Relaxed point defects in WHf2B6 (R-3m)

Each is one defect in a periodic cell, named by the atoms that it adds and removes. Nearby atoms may have rearranged, and its site needn't be the most stable one. Unless it was free, the lattice is the bulk crystal's, which may come from another functional.

One interstitial H atom (B12HHf4W2), relaxed in r2SCAN with the lattice free:
19
Lattice="5.3617 0.0087 -0.0337 2.6734 -4.654 0.0445 -5.3241 -3.0241 -6.9225" pbc="T T T"
Hf -2.674 -4.588 -6.876
H -0.81 -4.376 -6.488
B 1.787 -6.205 -5.198
B 3.567 -6.212 -5.189
B 1.77 -3.065 -5.241
B -0.867 -4.677 -5.122
B 0.902 -4.67 -5.124
B -1.815 -3.032 -5.119
Hf 2.685 -4.646 -3.499
Hf 0.006 -3.1 -3.442
W 2.677 -1.588 -3.448
B 4.486 -4.631 -1.758
B 1.799 -3.072 -1.772
B 3.595 -3.051 -1.775
B -0.885 -1.52 -1.812
B 0.908 -1.525 -1.776
B 0.904 -4.65 -1.718
W 2.767 -4.492 -0.216
Hf 5.372 -3.084 -0.066
